Relaxed structures: Im-3m Ta(100) on P43212 Y2Ge2O7(001)

4 cells of Ta(100) on 1 of Y2Ge2O7(001), with [010] along [100]; the film is strained by +3.2% and +3.2% in the plane and −4.3% along its normal. The learned potential PET-MAD placed the film on the substrate, for up to three pairs of terminations. DFT then relaxed up to 6 Å on each side of the interface, with the rest of the substrate held and the rest of the film rigid, and the same atoms of each slab alone.

The interface (Ge12O42Ta28Y12), relaxed in r2SCAN+rVV10:
94
Lattice="6.7994 0 0 0 6.7994 0 0 0 44.8" pbc="T T F"
O 4.925 4.329 7.256
O 3.517 1.601 7.696
Y 4.157 6.213 7.961
Ge 3.965 3.221 8.229
O 2.838 4.617 8.746
O 4.879 2.674 9.706
O 4.721 6.166 10.038
O 0.413 4.547 10.723
O 0.568 0.327 10.813
Y 2.503 5.666 10.926
Ge 6.141 5.892 11.033
Ge 4.099 2.351 11.257
Y 0.832 2.493 11.302
O 2.88 3.585 11.412
O 2.958 1.055 11.701
O 5.568 2.26 12.187
O 5.393 5.604 12.619
O 2.385 5.554 13.21
O 1.097 2.971 13.536
Y 2.398 0.845 14.074
Ge 2.36 4.078 14.135
O 0.214 0.526 14.219
O 3.614 2.873 14.188
Y 5.798 2.554 14.332
Ge 5.76 6.121 14.272
O 4.497 0.428 14.871
O 5.827 4.652 15.2
O 2.056 4.743 15.751
O 2.148 0.973 16.302
O 6.371 2.303 16.631
Ge 0.678 1.04 17.23
Y 4.245 1.001 17.169
O 3.926 3.186 17.314
O 6.273 6.585 17.283
Ge 2.722 4.439 17.366
Y 5.954 4.401 17.427
O 3.828 5.702 17.965
O 1.252 4.372 18.295
O 1.344 1.344 18.846
O 4.372 1.252 19.397
O 5.702 3.828 19.726
Ge 4.439 2.722 20.325
Y 4.401 5.954 20.264
O 3.186 3.926 20.378
O 6.585 6.273 20.409
Ge 1.04 0.678 20.461
Y 1.001 4.245 20.522
O 2.281 6.356 21.113
O 1.002 2.116 21.445
O 4.819 2.172 21.946
O 4.659 5.699 22.366
O 0.522 4.456 22.856
Ge 6.083 5.616 23.364
Y 2.63 5.827 23.429
Ge 4.156 2.383 23.572
O 0.448 0.145 23.682
Y 1.022 2.361 23.713
O 2.971 3.665 23.749
O 3.003 1.099 23.891
O 5.616 2.281 24.511
O 5.208 5.548 24.865
Y 6.095 0.484 25.819
O 0.978 2.074 26.259
O 1.067 5.897 26.393
O 4.125 0.581 26.913
Ge 5.444 3.983 27.297
Ta 0.881 2.285 28.103
Ta 4.041 2.039 28.234
Ta 0.882 5.667 28.193
Ta 4.032 5.922 28.253
Ta 2.463 0.589 29.946
Ta 5.926 0.59 29.852
Ta 2.493 3.966 29.882
Ta 5.933 3.969 29.934
Ta 0.794 2.301 31.477
Ta 4.224 2.308 31.477
Ta 0.795 5.658 31.478
Ta 4.222 5.65 31.477
Ta 2.523 0.58 33.081
Ta 5.923 0.58 33.081
Ta 2.523 3.98 33.081
Ta 5.923 3.98 33.081
Ta 0.822 2.279 34.686
Ta 4.222 2.279 34.686
Ta 0.822 5.678 34.686
Ta 4.222 5.678 34.686
Ta 2.519 0.577 36.319
Ta 5.918 0.577 36.319
Ta 2.519 3.977 36.319
Ta 5.918 3.977 36.319
Ta 0.817 2.278 37.673
Ta 4.217 2.278 37.673
Ta 0.817 5.678 37.673
Ta 4.217 5.678 37.673

The strained slab of Im-3m Ta(100) alone (Ta28), relaxed in r2SCAN+rVV10:
28
Lattice="6.7994 0 0 0 6.7994 0 0 0 22.4" pbc="T T F"
Ta 0.786 2.301 6.604
Ta 4.185 2.302 6.603
Ta 0.786 5.701 6.603
Ta 4.185 5.7 6.604
Ta 2.486 0.601 7.96
Ta 5.886 0.601 7.959
Ta 2.486 4.001 7.96
Ta 5.886 4.001 7.959
Ta 0.787 2.301 9.564
Ta 4.187 2.301 9.564
Ta 0.787 5.702 9.564
Ta 4.187 5.701 9.564
Ta 2.488 0.602 11.196
Ta 5.887 0.602 11.196
Ta 2.488 4.001 11.196
Ta 5.887 4.001 11.196
Ta 0.787 2.3 12.801
Ta 4.187 2.3 12.801
Ta 0.787 5.7 12.801
Ta 4.187 5.7 12.801
Ta 2.483 0.599 14.434
Ta 5.883 0.599 14.434
Ta 2.483 3.999 14.434
Ta 5.883 3.999 14.434
Ta 0.782 2.3 15.788
Ta 4.182 2.3 15.788
Ta 0.782 5.699 15.788
Ta 4.182 5.699 15.788
